Relaxed structures from a DFT study of atomic F adsorbed on Mo(110) precovered with 10.7 F per nm²

They can include metastable forms and reference structures, such as a clean host or a free molecule. Learned potentials proposed many of the starting structures, and made any amorphous part.

A slab (F13Mo64), relaxed in rev-vdW-DF2 with the first 32 atoms held:
77
Lattice="10.9074 0 0 -3.6358 10.2836 0 0 0 22.5" pbc="T T F"
Mo 0 0 6
Mo 2.727 0 6
Mo 5.454 0 6
Mo 8.181 0 6
Mo -0.909 2.571 6
Mo 1.818 2.571 6
Mo 4.545 2.571 6
Mo 7.272 2.571 6
Mo -1.818 5.142 6
Mo 0.909 5.142 6
Mo 3.636 5.142 6
Mo 6.363 5.142 6
Mo -2.727 7.713 6
Mo 0 7.713 6
Mo 2.727 7.713 6
Mo 5.454 7.713 6
Mo 0.909 1.285 8.226
Mo 3.636 1.285 8.226
Mo 6.363 1.285 8.226
Mo 9.089 1.285 8.226
Mo 0 3.856 8.226
Mo 2.727 3.856 8.226
Mo 5.454 3.856 8.226
Mo 8.181 3.856 8.226
Mo -0.909 6.427 8.226
Mo 1.818 6.427 8.226
Mo 4.545 6.427 8.226
Mo 7.272 6.427 8.226
Mo -1.818 8.998 8.226
Mo 0.909 8.998 8.226
Mo 3.636 8.998 8.226
Mo 6.363 8.998 8.226
Mo 1.803 2.561 10.437
Mo 0.9 5.138 10.423
Mo 6.376 5.129 10.417
Mo 0.004 7.711 10.411
Mo -0.923 10.265 10.444
Mo 4.552 10.267 10.416
Mo 7.271 2.542 10.461
Mo -0.89 2.565 10.534
Mo 4.555 2.558 10.487
Mo -1.808 5.122 10.507
Mo 3.643 5.129 10.48
Mo -2.722 7.709 10.482
Mo 2.733 7.704 10.498
Mo 5.461 7.68 10.458
Mo -3.633 10.274 10.544
Mo 1.838 10.267 10.472
Mo 3.627 1.371 12.591
Mo 5.539 3.83 12.614
Mo 2.686 3.93 12.588
Mo 8.152 3.951 12.641
Mo -0.809 6.435 12.577
Mo 1.815 6.482 12.586
Mo 0.855 9.049 12.627
Mo 3.722 8.965 12.647
Mo 6.331 9.011 12.628
Mo 6.566 1.107 12.672
Mo 9.034 1.236 12.652
Mo 4.784 6.313 12.68
Mo 7.256 6.395 12.695
Mo -1.623 8.921 12.692
Mo 1.123 1.341 12.771
Mo 0.201 3.856 12.782
F 9.265 2.851 14.035
F 3.928 3.024 14.038
F 3.086 5.581 14.029
F 10.094 0.249 14.136
F 4.832 0.429 14.059
F 6.534 2.72 14.132
F 7.562 8.048 14.061
F 2.08 8.117 14.056
F 4.679 7.878 14.21
F -0.23 5.292 14.278
F 7.964 5.284 14.292
F -1.839 10.257 14.287
F 0.854 2.607 14.393

A slab (F13Mo64), relaxed in rev-vdW-DF2 with the first 32 atoms held:
77
Lattice="10.9074 0 0 -3.6358 10.2836 0 0 0 22.5" pbc="T T F"
Mo 0 0 6
Mo 2.727 0 6
Mo 5.454 0 6
Mo 8.181 0 6
Mo -0.909 2.571 6
Mo 1.818 2.571 6
Mo 4.545 2.571 6
Mo 7.272 2.571 6
Mo -1.818 5.142 6
Mo 0.909 5.142 6
Mo 3.636 5.142 6
Mo 6.363 5.142 6
Mo -2.727 7.713 6
Mo 0 7.713 6
Mo 2.727 7.713 6
Mo 5.454 7.713 6
Mo 0.909 1.285 8.226
Mo 3.636 1.285 8.226
Mo 6.363 1.285 8.226
Mo 9.089 1.285 8.226
Mo 0 3.856 8.226
Mo 2.727 3.856 8.226
Mo 5.454 3.856 8.226
Mo 8.181 3.856 8.226
Mo -0.909 6.427 8.226
Mo 1.818 6.427 8.226
Mo 4.545 6.427 8.226
Mo 7.272 6.427 8.226
Mo -1.818 8.998 8.226
Mo 0.909 8.998 8.226
Mo 3.636 8.998 8.226
Mo 6.363 8.998 8.226
Mo 7.272 2.549 10.447
Mo 1.807 2.559 10.441
Mo 0.898 5.137 10.416
Mo 6.376 5.132 10.411
Mo -0.897 10.265 10.422
Mo 4.563 10.257 10.419
Mo 5.443 0.004 10.467
Mo 10.889 0.001 10.467
Mo -0.909 2.577 10.514
Mo 4.555 2.569 10.496
Mo -1.796 5.132 10.544
Mo 3.654 5.131 10.48
Mo -2.707 7.705 10.501
Mo 0.01 7.718 10.459
Mo 2.725 7.71 10.481
Mo 5.472 7.698 10.487
Mo 1.09 1.243 12.61
Mo 6.568 1.189 12.621
Mo 8.146 3.903 12.605
Mo 2.666 3.952 12.57
Mo 1.836 6.442 12.602
Mo -1.881 9.011 12.616
Mo 3.568 9.015 12.623
Mo 3.566 1.239 12.668
Mo 9.014 1.228 12.691
Mo 5.545 3.785 12.664
Mo 4.782 6.266 12.655
Mo -0.685 6.367 12.677
Mo 7.206 6.372 12.711
Mo 0.95 9.072 12.682
Mo 6.447 9.085 12.701
Mo 0.182 3.872 12.799
F 9.234 2.846 14.047
F 3.833 2.958 14.009
F 4.823 8.049 14.027
F 3.118 5.598 14.069
F 7.606 8.005 14.118
F -0.657 8.105 14.082
F 2.149 8.065 14.102
F 6.269 2.502 14.233
F 9.723 0.139 14.305
F 4.361 0.205 14.271
F 0.781 2.409 14.293
F 7.991 5.256 14.252
F -0.23 5.174 14.385

A slab (F13Mo64), relaxed in rev-vdW-DF2 with the first 32 atoms held:
77
Lattice="10.9074 0 0 -3.6358 10.2836 0 0 0 22.5" pbc="T T F"
Mo 0 0 6
Mo 2.727 0 6
Mo 5.454 0 6
Mo 8.181 0 6
Mo -0.909 2.571 6
Mo 1.818 2.571 6
Mo 4.545 2.571 6
Mo 7.272 2.571 6
Mo -1.818 5.142 6
Mo 0.909 5.142 6
Mo 3.636 5.142 6
Mo 6.363 5.142 6
Mo -2.727 7.713 6
Mo 0 7.713 6
Mo 2.727 7.713 6
Mo 5.454 7.713 6
Mo 0.909 1.285 8.226
Mo 3.636 1.285 8.226
Mo 6.363 1.285 8.226
Mo 9.089 1.285 8.226
Mo 0 3.856 8.226
Mo 2.727 3.856 8.226
Mo 5.454 3.856 8.226
Mo 8.181 3.856 8.226
Mo -0.909 6.427 8.226
Mo 1.818 6.427 8.226
Mo 4.545 6.427 8.226
Mo 7.272 6.427 8.226
Mo -1.818 8.998 8.226
Mo 0.909 8.998 8.226
Mo 3.636 8.998 8.226
Mo 6.363 8.998 8.226
Mo 1.836 2.57 10.416
Mo 7.288 2.563 10.417
Mo -2.722 7.73 10.437
Mo 0.013 7.732 10.445
Mo 2.73 7.709 10.411
Mo 5.455 7.722 10.423
Mo 2.737 0.001 10.543
Mo -0.881 2.581 10.461
Mo 4.578 2.574 10.457
Mo -1.802 5.136 10.488
Mo 0.931 5.129 10.472
Mo 3.646 5.139 10.498
Mo 6.377 5.14 10.48
Mo -3.624 10.268 10.534
Mo 1.823 10.28 10.481
Mo 4.566 10.281 10.507
Mo 3.615 1.31 12.627
Mo 8.989 1.281 12.641
Mo 2.788 3.785 12.648
Mo 8.233 3.784 12.613
Mo -0.992 6.406 12.591
Mo 4.492 6.411 12.585
Mo 7.189 6.441 12.59
Mo 1.753 6.459 12.627
Mo 3.662 8.901 12.576
Mo 6.387 1.31 12.696
Mo 0.937 1.353 12.65
Mo 0.236 3.724 12.673
Mo 5.639 3.668 12.682
Mo 1.047 8.839 12.691
Mo -1.8 8.779 12.771
Mo 6.43 8.809 12.78
F 10.398 0.592 14.033
F 5.768 5.516 14.028
F 8.459 5.573 14.039
F 4.929 0.474 14.063
F 2.22 0.671 14.13
F 9.613 3.215 14.13
F 0.299 5.587 14.06
F 3.04 5.625 14.058
F 4.136 3.259 14.213
F 7.671 1.011 14.293
F -0.285 8.589 14.286
F 4.933 8.736 14.277
F 7.824 8.602 14.392

A slab (F13Mo64), relaxed in rev-vdW-DF2 with the first 32 atoms held:
77
Lattice="10.9074 0 0 -3.6358 10.2836 0 0 0 22.5" pbc="T T F"
Mo 0 0 6
Mo 2.727 0 6
Mo 5.454 0 6
Mo 8.181 0 6
Mo -0.909 2.571 6
Mo 1.818 2.571 6
Mo 4.545 2.571 6
Mo 7.272 2.571 6
Mo -1.818 5.142 6
Mo 0.909 5.142 6
Mo 3.636 5.142 6
Mo 6.363 5.142 6
Mo -2.727 7.713 6
Mo 0 7.713 6
Mo 2.727 7.713 6
Mo 5.454 7.713 6
Mo 0.909 1.285 8.226
Mo 3.636 1.285 8.226
Mo 6.363 1.285 8.226
Mo 9.089 1.285 8.226
Mo 0 3.856 8.226
Mo 2.727 3.856 8.226
Mo 5.454 3.856 8.226
Mo 8.181 3.856 8.226
Mo -0.909 6.427 8.226
Mo 1.818 6.427 8.226
Mo 4.545 6.427 8.226
Mo 7.272 6.427 8.226
Mo -1.818 8.998 8.226
Mo 0.909 8.998 8.226
Mo 3.636 8.998 8.226
Mo 6.363 8.998 8.226
Mo 8.201 0.008 10.446
Mo -1.796 5.137 10.422
Mo 3.635 5.154 10.416
Mo 6.37 5.156 10.441
Mo -3.605 10.275 10.419
Mo 1.832 10.275 10.411
Mo 1.82 2.573 10.48
Mo 4.561 2.558 10.48
Mo 7.277 2.562 10.496
Mo 9.992 2.58 10.466
Mo 0.907 5.13 10.459
Mo 0.015 7.697 10.5
Mo 2.744 7.696 10.544
Mo 5.449 7.711 10.515
Mo 8.173 7.73 10.467
Mo -0.889 10.271 10.487
Mo 9.249 1.127 12.621
Mo 0.871 1.344 12.623
Mo 2.719 3.834 12.602
Mo 5.343 3.882 12.57
Mo 7.372 6.271 12.61
Mo -0.943 6.484 12.617
Mo 3.581 9.016 12.605
Mo 3.866 1.116 12.655
Mo 6.461 1.222 12.665
Mo -0.057 3.792 12.682
Mo 8.199 3.939 12.669
Mo 1.949 6.237 12.677
Mo -1.873 8.89 12.701
Mo 0.94 9.079 12.71
Mo 6.391 9.092 12.693
Mo 4.59 6.249 12.8
F 2.201 0.483 14.026
F 6.668 3.114 14.01
F 3.94 2.904 14.069
F 1.292 2.998 14.102
F 0.319 5.63 14.081
F -0.468 8.158 14.118
F 4.94 8.354 14.051
F 7.912 0.971 14.233
F 9.439 3.531 14.271
F 6.169 6.183 14.293
F 2.254 8.714 14.252
F 7.655 8.787 14.306
F 3.226 6.209 14.386

A slab (F12Mo64), relaxed in rev-vdW-DF2 with the first 32 atoms held:
76
Lattice="10.9074 0 0 -3.6358 10.2836 0 0 0 22.5" pbc="T T F"
Mo 0 0 6
Mo 2.727 0 6
Mo 5.454 0 6
Mo 8.181 0 6
Mo -0.909 2.571 6
Mo 1.818 2.571 6
Mo 4.545 2.571 6
Mo 7.272 2.571 6
Mo -1.818 5.142 6
Mo 0.909 5.142 6
Mo 3.636 5.142 6
Mo 6.363 5.142 6
Mo -2.727 7.713 6
Mo 0 7.713 6
Mo 2.727 7.713 6
Mo 5.454 7.713 6
Mo 0.909 1.285 8.226
Mo 3.636 1.285 8.226
Mo 6.363 1.285 8.226
Mo 9.089 1.285 8.226
Mo 0 3.856 8.226
Mo 2.727 3.856 8.226
Mo 5.454 3.856 8.226
Mo 8.181 3.856 8.226
Mo -0.909 6.427 8.226
Mo 1.818 6.427 8.226
Mo 4.545 6.427 8.226
Mo 7.272 6.427 8.226
Mo -1.818 8.998 8.226
Mo 0.909 8.998 8.226
Mo 3.636 8.998 8.226
Mo 6.363 8.998 8.226
Mo -1.809 5.146 10.421
Mo 0.912 5.144 10.444
Mo 3.633 5.158 10.429
Mo -3.614 10.28 10.413
Mo -0.878 10.279 10.429
Mo 1.829 10.275 10.412
Mo 8.207 0.019 10.455
Mo -0.9 2.571 10.494
Mo 1.82 2.574 10.462
Mo 4.561 2.571 10.46
Mo 7.288 2.558 10.491
Mo 6.375 5.16 10.466
Mo -2.706 7.706 10.495
Mo 0.017 7.689 10.53
Mo 5.457 7.708 10.517
Mo 2.742 7.702 10.557
Mo 1.008 1.171 12.595
Mo 3.83 1.176 12.609
Mo 6.46 1.232 12.639
Mo -0.075 3.828 12.597
Mo 2.684 3.8 12.602
Mo 5.32 3.857 12.567
Mo 8.176 3.894 12.63
Mo 3.563 9.03 12.62
Mo 9.252 1.112 12.694
Mo -0.871 6.341 12.68
Mo 7.426 6.264 12.684
Mo 6.36 9.048 12.65
Mo -1.874 9.065 12.653
Mo 0.89 9.111 12.706
Mo 1.908 6.196 12.75
Mo 4.555 6.255 12.772
F 1.205 2.886 14.028
F 6.656 3.085 14.006
F 4.932 8.275 14.032
F 3.859 2.846 14.103
F 9.427 3.043 14.097
F -0.569 8.222 14.069
F 7.64 8.243 14.115
F 7.815 0.809 14.239
F 2.211 8.669 14.234
F 0.46 5.927 14.288
F 6.087 5.971 14.269
F 3.245 6.19 14.39
